Relaxed structures from a DFT study of these cases:
- a regular Si-Si bond with added NH near the interface of nitrided SiO2 on Si(001)
- a regular Si-Si bond near the interface of nitrided SiO2 on Si(001)

They can include metastable forms and reference structures, such as a clean host or a free molecule. Learned potentials proposed many of the starting structures, and made any amorphous part.

A periodic cell (H6N10O79Si169, charge -1, net moment 1 μB), relaxed in r2SCAN:
264
Lattice="12.1738 0 0 0 12.1738 0 0.1774 0.0424 29.7856" pbc="T T T"
O 0.741 5.771 0.12
O 4.854 9.854 0.163
O 7.211 2.6 0.297
Si 10.694 11.721 0.335
Si 1.61 0.292 0.368
Si 4.028 5.386 0.547
Si 8.761 3.049 0.557
O 1.282 3.413 0.636
Si 10.762 7.885 0.596
Si 6.354 10.366 0.606
Si 5.778 1.92 0.661
Si 8.482 7.002 0.734
Si 3.408 9.286 0.722
Si 0.071 6.341 1.551
Si 9.787 1.26 1.732
Si 1.407 2.213 1.746
Si 10.938 9.879 1.81
Si 4.85 3.669 1.898
Si 8.607 4.967 1.883
Si 3.751 7.295 1.869
Si 7.341 8.65 1.905
Si 6.1 0.041 1.993
Si 2.415 10.943 1.967
Si 11.639 1.845 3.097
Si 10.557 5.443 3.084
Si 1.833 6.758 3.117
Si 8.021 0.621 3.212
Si 3.075 2.976 3.247
Si 6.733 4.327 3.194
Si 5.549 7.923 3.241
Si 9.157 9.293 3.244
Si 0.59 10.309 3.244
Si 4.238 11.649 3.296
Si 9.851 7.333 4.436
Si 0.031 0.032 4.528
Si 7.374 2.478 4.529
Si 11.051 3.653 4.518
Si 2.426 4.889 4.483
Si 6.142 6.11 4.596
Si 1.246 8.51 4.579
Si 4.892 9.767 4.565
Si 3.698 1.254 4.685
Si 8.571 11.036 4.658
Si 1.834 0.628 5.949
Si 5.571 1.867 5.947
Si 9.202 3.083 5.886
Si 0.657 4.281 5.908
Si 4.266 5.495 5.881
Si 8.023 6.725 5.86
Si 11.592 7.927 5.909
Si 3.079 9.141 5.92
Si 6.715 10.388 5.938
Si 10.422 11.622 5.956
Si 7.376 8.54 7.242
Si 6.133 0.031 7.31
Si 9.798 1.274 7.285
Si 1.256 2.473 7.291
Si 4.914 3.696 7.275
Si 8.594 4.911 7.256
Si 12.206 6.109 7.262
Si 3.687 7.314 7.272
Si 11.014 9.762 7.279
Si 2.468 10.964 7.28
Si 7.978 0.634 8.639
Si 3.092 3.072 8.642
Si 6.748 4.321 8.621
Si 10.4 5.518 8.638
Si 1.853 6.717 8.626
Si 5.542 7.93 8.605
Si 9.179 9.157 8.628
Si 0.662 10.352 8.648
Si 4.29 11.585 8.643
Si 11.611 1.875 8.656
Si 12.229 0.021 9.982
Si 3.67 1.233 9.996
Si 7.361 2.474 9.964
Si 11.018 3.71 10.001
Si 2.482 4.911 9.996
Si 6.141 6.139 10.007
Si 9.778 7.337 10.005
Si 1.257 8.526 10.013
Si 4.927 9.748 9.985
Si 8.579 10.974 9.996
Si 5.519 1.854 11.296
Si 9.184 3.106 11.323
Si 10.421 11.571 11.336
Si 1.852 0.619 11.382
Si 0.677 4.283 11.369
Si 4.291 5.567 11.361
Si 7.959 6.745 11.387
Si 11.597 7.93 11.377
Si 3.102 9.119 11.35
Si 6.748 10.377 11.355
Si 9.844 1.269 12.62
Si 4.912 3.696 12.612
Si 6.138 0.057 12.679
Si 8.544 4.888 12.728
Si 12.207 6.086 12.726
Si 11 9.761 12.744
Si 2.478 10.927 12.699
Si 1.274 2.459 12.751
Si 3.697 7.363 12.813
Si 7.348 8.573 12.759
Si 8.006 0.771 13.933
Si 3.171 3.058 14.019
Si 6.66 4.286 14.026
Si 4.303 11.558 14.024
Si 11.626 1.77 14.079
Si 10.388 5.441 14.062
Si 1.82 6.694 14.133
Si 9.173 9.204 14.119
Si 0.693 10.264 14.103
Si 5.548 7.993 14.188
Si 8.595 11.189 15.315
Si 3.824 1.235 15.357
Si 7.435 2.559 15.389
Si 2.438 4.799 15.39
Si 9.758 7.254 15.364
Si 0.175 12.098 15.424
Si 6.112 6.061 15.459
Si 1.194 8.477 15.582
Si 4.978 9.891 15.552
Si 10.878 2.997 15.967
Si 5.825 1.332 16.601
Si 8.816 4.127 16.614
Si 1.957 0.872 16.713
Si 4.13 5.787 16.718
Si 7.96 6.753 16.725
Si 6.664 11.244 16.661
Si 10.364 12.046 16.656
Si 0.82 3.746 16.767
Si 3.201 8.871 16.798
Si 11.371 8.027 16.859
H 10.809 9.403 16.915
N 10.469 1.577 16.967
O 3.699 7.333 17.033
O 7.274 8.386 16.992
O 1.523 2.344 17.307
H 10.03 1.851 17.834
H 5.568 1.831 17.98
O 0.75 4.809 18.01
O 2.391 12.093 17.981
O 8.796 3.607 18.23
O 4.223 5.15 18.231
N 10.027 11.286 18.212
N 7.237 10.796 18.308
N 3.03 9.455 18.447
O 0.448 10.436 18.394
Si 7.082 9.07 18.451
Si 1.988 10.763 18.81
Si 8.395 6.664 19.029
O 5.6 8.756 19.011
Si 8.526 11.694 19.012
O 8.298 1.165 19.126
Si 11.188 7.445 19.228
Si 11.232 10.551 19.215
O 8.139 8.264 19.413
Si 8.321 2.763 19.511
Si 0.844 5.205 19.567
O 7.151 5.806 19.614
Si 4.114 8.731 19.6
Si 3.812 5.587 19.745
N 9.949 6.203 19.689
O 0.43 6.777 19.715
O 6.837 3.218 20.024
O 3.751 7.191 19.955
O 2.345 4.992 20.124
N 10.975 8.999 20.052
O 11.882 4.345 20.344
O 1.989 11.024 20.408
O 11.365 11.685 20.395
Si 6.523 4.708 20.604
O 8.761 11.238 20.559
Si 10.351 4.801 20.708
O 4.928 4.92 20.718
N 9.38 3.298 20.803
O 4.071 9.612 20.975
Si 10.091 11.686 21.398
Si 2.933 10.56 21.631
Si 10.72 9.006 21.776
O 7.321 4.968 21.998
O 9.854 0.899 22.103
O 9.42 8.17 22.248
Si 9.312 2.397 22.307
O 10.452 5.346 22.261
O 3.477 11.928 22.301
O 10.436 10.488 22.404
O 12.022 8.48 22.596
O 2.17 9.697 22.757
O 7.851 2.227 23.037
O 5.843 0.505 23.083
O 10.368 3.01 23.355
Si 7.032 5.648 23.426
Si 10.963 4.494 23.541
O 5.432 5.566 23.5
Si 4.305 0.312 23.553
O 0.4 4.453 23.618
O 7.437 7.209 23.581
Si 0.943 9.109 23.607
Si 8.75 8.158 23.73
Si 6.985 1.227 23.985
O 2.878 5.245 24.008
O 3.844 1.766 24.147
O 8.391 9.643 24.309
O 7.91 0.069 24.582
O 7.754 4.777 24.589
O 1.417 7.914 24.591
O 0.375 10.283 24.554
Si 1.553 4.645 24.718
Si 4.347 5.437 24.653
H 9.678 7.535 24.666
O 4.159 11.395 24.744
O 10.35 5.038 24.933
O 10.289 11.453 25.077
O 6.176 1.958 25.231
Si 8.735 10.992 25.15
Si 4.617 2.455 25.427
O 1.861 3.293 25.544
O 4.642 4.077 25.487
O 4.473 6.784 25.541
Si 8.959 4.633 25.665
Si 11.662 10.918 25.729
O 1.092 5.655 25.871
O 5.351 9.383 25.901
Si 0.887 7.229 25.958
Si 4.354 10.651 26.147
O 11.489 7.435 26.228
O 9.041 3.13 26.261
Si 5.245 7.858 26.48
O 0.354 12.05 26.487
O 2.969 10.008 26.715
O 8.371 10.758 26.708
O 6.722 7.341 26.8
N 3.76 2.038 26.888
O 8.71 5.639 26.887
O 11.25 9.878 26.89
Si 2.279 2.93 27.069
O 1.685 7.787 27.234
O 9.199 8.192 27.247
Si 10.798 8.403 27.315
O 4.85 11.745 27.253
O 10.788 1.476 27.473
Si 8.133 7.006 27.493
Si 9.387 2.256 27.588
O 1.142 2.022 27.733
Si 2.852 8.748 27.739
Si 12.237 0.839 27.76
H 7.259 1.337 27.794
O 4.284 7.97 27.785
N 8.225 1.04 27.859
Si 4.202 0.847 28.043
O 2.335 4.242 28.045
Si 8.439 11.541 28.122
O 9.54 3.305 28.834
O 11.329 8.1 28.796
O 9.859 11.32 28.898
O 2.941 0.415 28.966
O 5.339 1.489 29.001
O 7.288 10.842 29.019
O 7.914 6.812 29.068
H 5.11 5.624 29.168
O 2.541 9.203 29.244
N 0.207 0.105 29.343
Si 2.087 4.701 29.599

A periodic cell (H6N10O79Si169), relaxed in r2SCAN:
264
Lattice="12.1738 0 0 0 12.1738 0 0.1774 0.0424 29.7856" pbc="T T T"
O 0.729 5.763 0.123
O 4.845 9.847 0.155
O 7.192 2.592 0.311
Si 10.674 11.727 0.323
Si 1.598 0.292 0.366
Si 8.739 3.055 0.558
O 1.279 3.405 0.633
Si 4.016 5.38 0.553
Si 10.743 7.876 0.599
Si 6.34 10.37 0.6
Si 5.758 1.915 0.668
Si 8.463 6.993 0.732
Si 3.399 9.28 0.715
Si 0.056 6.333 1.55
Si 9.768 1.262 1.73
Si 1.393 2.209 1.747
Si 10.918 9.879 1.801
Si 4.829 3.661 1.909
Si 8.584 4.964 1.893
Si 3.737 7.291 1.871
Si 7.324 8.648 1.898
Si 6.079 0.035 2.002
Si 2.401 10.936 1.962
Si 11.621 1.841 3.097
Si 10.54 5.438 3.086
Si 1.818 6.751 3.117
Si 8.002 0.619 3.216
Si 6.711 4.322 3.205
Si 5.534 7.92 3.243
Si 9.141 9.289 3.24
Si 0.572 10.304 3.237
Si 3.054 2.965 3.26
Si 4.218 11.639 3.304
Si 9.834 7.328 4.434
Si 12.187 0.025 4.528
Si 7.349 2.474 4.54
Si 11.03 3.646 4.52
Si 2.407 4.883 4.489
Si 6.121 6.107 4.605
Si 1.226 8.504 4.576
Si 4.874 9.758 4.576
Si 3.673 1.239 4.7
Si 8.556 11.03 4.659
Si 9.183 3.077 5.89
Si 0.636 4.274 5.911
Si 4.243 5.488 5.891
Si 8.009 6.719 5.861
Si 11.575 7.918 5.909
Si 3.055 9.127 5.926
Si 6.703 10.382 5.943
Si 1.807 0.609 5.967
Si 5.543 1.863 5.963
Si 10.408 11.612 5.959
Si 7.364 8.531 7.246
Si 6.116 0.023 7.316
Si 9.783 1.268 7.286
Si 1.235 2.468 7.297
Si 4.883 3.694 7.298
Si 8.576 4.905 7.26
Si 12.181 6.099 7.267
Si 3.653 7.3 7.284
Si 11.001 9.749 7.282
Si 2.437 10.935 7.301
Si 7.966 0.631 8.642
Si 6.732 4.316 8.63
Si 10.38 5.508 8.648
Si 1.817 6.699 8.649
Si 5.521 7.918 8.592
Si 9.172 9.146 8.634
Si 4.269 11.573 8.64
Si 11.595 1.87 8.661
Si 3.052 3.075 8.669
Si 0.635 10.307 8.684
Si 3.657 1.224 9.992
Si 7.358 2.473 9.974
Si 11.003 3.703 10.015
Si 2.418 4.906 10.047
Si 6.11 6.138 10.006
Si 9.762 7.325 10.02
Si 4.905 9.73 9.97
Si 8.575 10.969 9.992
Si 12.223 12.185 9.973
Si 1.206 8.467 10.078
Si 5.51 1.848 11.287
Si 9.178 3.114 11.344
Si 3.094 9.086 11.349
Si 6.729 10.368 11.325
Si 10.423 11.568 11.328
Si 1.849 0.596 11.374
Si 4.262 5.562 11.36
Si 7.924 6.766 11.378
Si 0.607 4.269 11.455
Si 11.539 7.839 11.48
Si 6.123 0.038 12.648
Si 9.856 1.265 12.624
Si 4.875 3.684 12.595
Si 8.482 4.913 12.715
Si 11.002 9.765 12.742
Si 2.489 10.904 12.679
Si 1.269 2.412 12.764
Si 3.669 7.337 12.827
Si 7.324 8.597 12.757
Si 12.059 5.976 12.939
Si 7.995 0.763 13.882
Si 3.168 3.024 14.01
Si 6.616 4.315 13.989
Si 4.31 11.537 14.004
Si 11.664 1.652 14.097
Si 9.14 9.324 14.097
Si 0.732 10.2 14.079
Si 1.794 6.646 14.164
Si 5.536 8.001 14.199
Si 10.076 5.435 14.345
Si 3.866 1.216 15.327
Si 7.398 2.557 15.278
Si 2.522 4.783 15.386
Si 9.708 7.456 15.377
Si 8.608 11.277 15.352
Si 0.253 11.999 15.436
Si 6.145 6.067 15.47
Si 1.234 8.446 15.592
Si 4.98 9.911 15.568
Si 11.196 2.689 16.151
Si 9.2 3.702 16.295
Si 5.843 1.374 16.598
Si 2.049 0.827 16.731
Si 4.179 5.785 16.737
Si 7.884 7.051 16.724
Si 6.659 11.296 16.67
Si 10.47 11.932 16.72
Si 1.026 3.71 16.823
Si 3.228 8.862 16.834
Si 11.406 8.073 16.853
H 10.922 9.476 16.871
O 3.762 7.334 17.046
O 7.141 8.528 17.046
N 10.895 1.357 17.242
O 1.732 2.317 17.369
H 5.576 1.923 17.953
O 8.86 3.724 17.972
O 0.873 4.809 18.017
O 2.46 12.035 17.987
H 10.697 1.595 18.204
O 4.23 5.136 18.24
N 10.014 11.169 18.227
N 7.215 10.889 18.332
O 0.462 10.431 18.406
Si 7.061 9.184 18.543
N 3.039 9.418 18.489
Si 2.003 10.736 18.836
O 8.405 1.246 18.959
Si 8.42 6.739 19.008
Si 8.55 11.757 18.985
O 5.625 8.826 19.149
Si 11.226 7.48 19.221
Si 11.251 10.528 19.244
Si 8.416 2.861 19.298
O 8.192 8.349 19.381
Si 0.9 5.23 19.571
O 7.171 5.911 19.608
N 9.975 6.247 19.629
O 0.471 6.8 19.679
Si 4.115 8.731 19.671
O 6.929 3.312 19.812
Si 3.851 5.573 19.764
O 3.808 7.174 19.98
N 11.001 9 20.083
O 2.381 5.006 20.168
O 11.907 4.379 20.302
O 1.972 11.014 20.424
O 11.367 11.705 20.374
Si 6.583 4.732 20.538
O 8.738 11.365 20.552
N 9.41 3.355 20.666
O 4.986 4.887 20.691
Si 10.38 4.851 20.657
O 4.033 9.601 21.04
Si 10.095 11.741 21.383
Si 2.895 10.566 21.671
Si 10.692 9.028 21.8
O 9.925 0.985 22.039
O 7.352 4.947 21.956
Si 9.285 2.449 22.199
O 10.478 5.407 22.201
O 9.374 8.207 22.237
O 3.431 11.942 22.319
O 10.404 10.528 22.382
O 11.97 8.492 22.639
O 2.121 9.7 22.778
O 7.817 2.216 22.901
O 5.814 0.502 23.052
O 10.284 3.098 23.275
O 5.423 5.521 23.45
Si 7.023 5.627 23.387
Si 10.947 4.545 23.498
O 7.408 7.196 23.542
Si 4.284 0.321 23.557
O 0.381 4.452 23.6
Si 0.907 9.112 23.64
Si 8.698 8.173 23.721
Si 6.974 1.243 23.913
O 2.861 5.25 23.995
O 3.833 1.777 24.143
O 8.338 9.658 24.296
O 7.92 0.101 24.514
O 7.748 4.764 24.552
Si 4.342 5.436 24.618
O 1.39 7.911 24.604
O 0.349 10.292 24.578
Si 1.536 4.646 24.705
H 9.631 7.556 24.656
O 4.148 11.404 24.747
O 10.333 5.085 24.887
Si 8.698 11.012 25.131
O 10.259 11.444 25.076
O 6.185 1.99 25.166
Si 4.622 2.468 25.412
O 1.855 3.298 25.533
O 4.633 4.09 25.475
O 4.49 6.796 25.481
Si 8.955 4.652 25.634
Si 11.629 10.925 25.747
O 1.059 5.65 25.859
O 5.338 9.389 25.896
Si 0.854 7.222 25.966
Si 4.337 10.653 26.148
O 9.062 3.157 26.243
O 11.456 7.438 26.231
Si 5.231 7.859 26.457
O 0.318 12.063 26.492
O 2.953 10.002 26.709
O 8.316 10.796 26.687
O 8.697 5.661 26.849
O 6.705 7.347 26.8
N 3.768 2.049 26.878
O 11.227 9.883 26.908
Si 2.28 2.936 27.057
O 1.654 7.782 27.239
O 9.171 8.213 27.254
Si 10.771 8.407 27.322
O 4.833 11.745 27.255
O 10.783 1.514 27.491
Si 8.116 7.012 27.487
Si 9.378 2.287 27.583
O 1.148 2.023 27.723
Si 2.833 8.737 27.728
Si 12.225 0.858 27.764
N 8.212 1.071 27.843
H 7.247 1.373 27.783
O 4.256 7.944 27.753
Si 4.191 0.853 28.04
O 2.329 4.246 28.039
Si 8.415 11.569 28.109
O 9.503 3.334 28.833
O 11.306 8.089 28.799
O 9.841 11.344 28.877
O 2.927 0.424 28.964
O 5.325 1.489 29.005
O 7.275 10.87 29.022
O 7.91 6.789 29.06
H 5.11 5.615 29.184
O 2.536 9.192 29.237
N 0.193 0.116 29.344
Si 2.077 4.697 29.596

A periodic cell (H6N10O79Si169), relaxed in HSE06:
264
Lattice="12.1738 0 0 0 12.1738 0 0.1774 0.0424 29.7856" pbc="T T T"
O 0.739 5.752 0.16
O 4.875 9.836 0.191
O 7.215 2.59 0.336
Si 10.701 11.733 0.348
Si 1.612 0.295 0.382
Si 8.762 3.049 0.575
Si 4.024 5.379 0.576
Si 10.77 7.882 0.622
Si 6.367 10.365 0.627
Si 5.78 1.913 0.68
O 1.292 3.399 0.663
Si 3.426 9.273 0.735
Si 8.499 6.99 0.752
Si 0.074 6.336 1.579
Si 9.794 1.263 1.751
Si 1.411 2.204 1.771
Si 10.942 9.883 1.822
Si 4.857 3.663 1.918
Si 8.614 4.96 1.908
Si 3.756 7.288 1.895
Si 7.352 8.642 1.915
Si 6.102 0.036 2.017
Si 2.421 10.934 1.97
Si 11.642 1.843 3.117
Si 10.563 5.44 3.104
Si 1.839 6.757 3.139
Si 8.027 0.616 3.227
Si 6.738 4.323 3.212
Si 3.083 2.97 3.265
Si 5.56 7.917 3.254
Si 9.166 9.288 3.254
Si 0.597 10.304 3.254
Si 4.237 11.642 3.308
Si 9.859 7.33 4.449
Si 0.037 0.026 4.537
Si 7.38 2.474 4.541
Si 11.059 3.65 4.534
Si 2.432 4.884 4.494
Si 6.151 6.106 4.61
Si 1.251 8.51 4.595
Si 4.898 9.761 4.574
Si 3.703 1.246 4.698
Si 8.577 11.029 4.668
Si 9.209 3.08 5.894
Si 0.666 4.278 5.92
Si 4.272 5.489 5.886
Si 8.032 6.723 5.87
Si 11.6 7.921 5.923
Si 3.087 9.136 5.931
Si 6.72 10.383 5.944
Si 1.838 0.625 5.957
Si 5.577 1.86 5.954
Si 10.43 11.614 5.963
Si 7.38 8.536 7.25
Si 6.14 0.026 7.313
Si 9.807 1.27 7.288
Si 1.264 2.47 7.297
Si 4.918 3.69 7.277
Si 8.603 4.908 7.261
Si 0.046 6.102 7.276
Si 3.692 7.303 7.277
Si 11.021 9.757 7.287
Si 2.477 10.964 7.283
Si 7.987 0.629 8.636
Si 3.098 3.07 8.645
Si 6.754 4.313 8.617
Si 10.409 5.513 8.642
Si 1.869 6.705 8.644
Si 5.544 7.916 8.605
Si 9.183 9.156 8.633
Si 0.674 10.35 8.647
Si 4.298 11.586 8.644
Si 11.619 1.871 8.657
Si 0.063 0.017 9.977
Si 3.679 1.236 9.996
Si 7.37 2.469 9.957
Si 11.029 3.706 10.003
Si 2.501 4.897 10.019
Si 6.147 6.124 10.005
Si 9.787 7.335 10.002
Si 1.272 8.527 10.009
Si 4.918 9.737 9.97
Si 8.583 10.975 9.997
Si 5.534 1.852 11.291
Si 9.191 3.098 11.316
Si 6.737 10.354 11.327
Si 10.427 11.578 11.333
Si 1.862 0.614 11.371
Si 0.681 4.278 11.379
Si 4.323 5.543 11.386
Si 7.966 6.725 11.375
Si 11.608 7.949 11.361
Si 3.107 9.119 11.359
Si 6.095 0.018 12.638
Si 9.845 1.271 12.621
Si 1.274 2.437 12.745
Si 4.974 3.677 12.655
Si 8.581 4.885 12.72
Si 12.242 6.128 12.7
Si 7.343 8.554 12.726
Si 11.004 9.773 12.736
Si 2.456 10.928 12.704
Si 3.721 7.358 12.807
Si 7.977 0.677 13.86
Si 3.186 3.044 14.001
Si 10.43 5.495 14.038
Si 4.276 11.556 14.025
Si 11.601 1.82 14.1
Si 6.753 4.265 14.081
Si 1.843 6.723 14.121
Si 9.159 9.189 14.074
Si 0.662 10.305 14.121
Si 5.572 7.982 14.18
Si 7.367 2.38 15.338
Si 2.536 4.832 15.346
Si 8.497 11.116 15.29
Si 3.744 1.218 15.37
Si 11.017 3.712 15.44
Si 9.785 7.307 15.356
Si 6.16 6.054 15.479
Si 4.956 9.878 15.536
Si 12.219 12.119 15.466
Si 1.195 8.499 15.573
Si 5.74 1.27 16.612
Si 1.834 0.885 16.7
Si 9.248 2.798 16.67
Si 0.867 3.872 16.662
Si 4.17 5.82 16.715
Si 7.926 6.974 16.71
Si 6.602 11.213 16.689
Si 10.212 11.876 16.682
Si 3.19 8.889 16.793
Si 11.395 8.046 16.866
H 10.842 9.425 16.882
O 3.713 7.358 17.01
O 7.247 8.486 17.008
N 10.067 1.367 17.117
O 1.304 2.371 17.199
H 10.759 1.571 17.834
O 0.746 4.858 17.948
H 5.567 1.838 17.975
O 2.273 12.142 17.992
O 8.781 3.465 18.125
O 4.223 5.168 18.213
N 9.949 11.126 18.245
N 7.176 10.803 18.345
N 3.021 9.494 18.433
O 0.417 10.394 18.421
Si 7.042 9.093 18.514
Si 1.949 10.783 18.818
Si 8.396 6.651 19.003
O 5.569 8.73 19.033
Si 8.487 11.656 19.068
O 8.23 1.107 19.239
Si 11.181 7.426 19.241
Si 11.196 10.48 19.242
O 8.117 8.242 19.403
Si 8.312 2.717 19.499
Si 0.838 5.189 19.522
O 7.154 5.776 19.534
N 9.941 6.175 19.649
Si 4.069 8.738 19.603
Si 3.798 5.593 19.725
O 0.418 6.75 19.71
O 3.692 7.195 19.926
O 6.84 3.232 19.981
O 2.337 4.965 20.072
N 10.966 8.949 20.092
O 11.868 4.301 20.249
O 1.981 11.043 20.41
O 11.32 11.658 20.372
Si 6.524 4.716 20.568
O 8.734 11.175 20.602
Si 10.357 4.769 20.673
O 4.932 4.945 20.682
N 9.372 3.285 20.77
O 4.034 9.606 20.975
Si 10.073 11.656 21.408
Si 2.912 10.569 21.642
Si 10.72 8.981 21.82
O 7.319 5.008 21.952
O 9.851 0.89 22.069
O 10.506 5.314 22.212
Si 9.305 2.381 22.286
O 9.415 8.162 22.291
O 3.474 11.922 22.314
O 10.454 10.476 22.415
O 12.02 8.465 22.633
O 2.142 9.705 22.755
O 7.848 2.209 23.015
O 5.836 0.494 23.088
O 10.372 2.997 23.315
Si 7.025 5.649 23.403
Si 10.982 4.472 23.515
O 5.429 5.533 23.477
Si 4.303 0.299 23.571
O 0.414 4.422 23.622
O 7.408 7.212 23.572
Si 0.938 9.116 23.635
Si 8.716 8.16 23.761
Si 6.981 1.22 23.98
O 2.882 5.254 24.023
O 3.841 1.747 24.167
O 8.367 9.647 24.328
O 7.766 4.775 24.548
O 7.911 0.071 24.579
Si 4.359 5.43 24.649
O 1.419 7.932 24.621
O 0.368 10.294 24.57
Si 1.56 4.644 24.726
H 9.624 7.529 24.71
O 4.16 11.378 24.754
O 10.346 5.029 24.887
O 10.276 11.433 25.092
O 6.177 1.959 25.219
Si 8.719 10.994 25.17
Si 4.62 2.451 25.434
O 4.649 4.071 25.48
O 4.525 6.776 25.527
O 1.882 3.305 25.563
Si 8.961 4.64 25.639
Si 11.651 10.917 25.749
O 1.077 5.658 25.862
O 5.352 9.381 25.921
Si 0.884 7.23 25.976
Si 4.351 10.645 26.163
O 9.051 3.152 26.269
O 11.489 7.434 26.252
Si 5.257 7.854 26.489
O 0.328 12.056 26.506
O 2.974 9.994 26.732
O 8.358 10.779 26.728
O 8.709 5.659 26.843
O 6.731 7.359 26.844
N 3.775 2.051 26.906
O 11.256 9.872 26.907
Si 2.29 2.936 27.086
O 1.685 7.776 27.251
O 9.208 8.195 27.276
Si 10.804 8.402 27.341
O 4.832 11.749 27.264
O 10.799 1.514 27.497
Si 8.147 7.003 27.506
Si 9.392 2.281 27.6
O 1.157 2.016 27.732
Si 2.859 8.731 27.749
Si 12.236 0.853 27.775
H 7.27 1.357 27.797
O 4.28 7.942 27.779
N 8.234 1.061 27.867
Si 4.204 0.854 28.06
O 2.334 4.237 28.074
Si 8.444 11.563 28.141
O 11.331 8.101 28.823
O 9.526 3.321 28.852
O 9.865 11.347 28.912
O 2.946 0.435 28.991
O 5.343 1.484 29.023
O 7.961 6.769 29.079
O 7.306 10.868 29.055
H 5.106 5.628 29.201
O 2.567 9.183 29.257
N 0.21 0.121 29.359
Si 2.085 4.69 29.628
